Relaxed point defects in Y4Rh3Pd9 (Pm-3m)

Each is one defect in a periodic cell, named by the atoms that it adds and removes. Nearby atoms may have rearranged, and its site needn't be the most stable one. Unless it was free, the lattice is the bulk crystal's, which may come from another functional.

One interstitial B atom (BPd36Rh12Y16, net moment 4.4 μB), relaxed in r2SCAN with the lattice free:
65
Lattice="8.1701 8.1701 0 8.1701 0 8.1701 -16.3402 -16.3402 -16.3402" pbc="T T T"
Y -14.315 -14.319 -14.322
Pd -12.258 -12.263 -14.303
Y -10.202 -10.206 -14.322
Rh -8.173 -8.178 -14.234
Pd -12.258 -14.3 -12.266
Pd -10.221 -12.263 -12.266
Pd -8.173 -10.224 -12.257
Pd -6.127 -8.178 -12.257
Y -10.202 -14.319 -10.209
Pd -8.173 -12.254 -10.227
Y -10.204 -10.208 -10.211
Y -6.143 -10.208 -10.211
Rh -8.173 -8.178 -10.177
Pd -4.097 -8.178 -10.227
Y -6.143 -6.147 -10.211
Pd -4.088 -4.093 -10.228
Rh -8.173 -14.231 -8.181
Pd -6.127 -12.254 -8.181
Rh -8.173 -10.174 -8.181
Pd -4.097 -10.224 -8.181
Rh -6.178 -8.178 -8.181
Rh -2.12 -8.178 -8.181
Pd -4.097 -6.132 -8.181
Pd -2.049 -4.084 -8.181
Y -6.143 -10.208 -6.15
Y -6.143 -6.147 -6.15
Y -2.032 -6.149 -6.152
Y -2.034 -2.038 -6.15
Rh -0.003 -0.008 -6.185
Pd -4.097 -8.178 -6.135
Pd -4.088 -4.093 -6.133
Pd -0.003 -4.084 -6.135
Pd -4.088 -10.225 -4.096
Pd -2.049 -8.178 -4.087
Pd -4.088 -6.13 -4.096
Pd -0.003 -6.132 -4.087
Pd -2.051 -4.093 -4.096
Pd 2.044 -4.093 -4.096
Pd -0.003 -2.054 -4.105
Pd 2.043 -0.008 -4.105
Pd -0.003 -4.102 -2.057
Rh -0.003 -0.008 -2.127
Pd 4.091 -0.008 -2.057
Pd 4.082 4.077 -2.058
Y -2.034 -6.147 -2.041
Y -2.032 -2.036 -2.039
Y 2.025 -2.036 -2.039
Y 2.025 2.021 -2.039
Rh -0.003 -6.182 -0.011
Pd 2.043 -4.102 -0.011
Rh -0.003 -2.125 -0.011
Pd 4.091 -2.054 -0.011
B -0.003 -0.008 -0.011
Rh 2.114 -0.008 -0.011
Rh 6.171 -0.008 -0.011
Pd 4.091 2.038 -0.011
Pd 6.121 4.068 -0.011
Y 2.025 -2.036 2.018
Pd 4.091 -0.008 2.035
Y 6.136 2.023 2.02
Pd 8.167 4.068 2.035
Pd 4.082 -2.055 4.074
Pd 6.121 -0.008 4.066
Pd 8.167 2.038 4.066
Pd 10.215 4.077 4.074
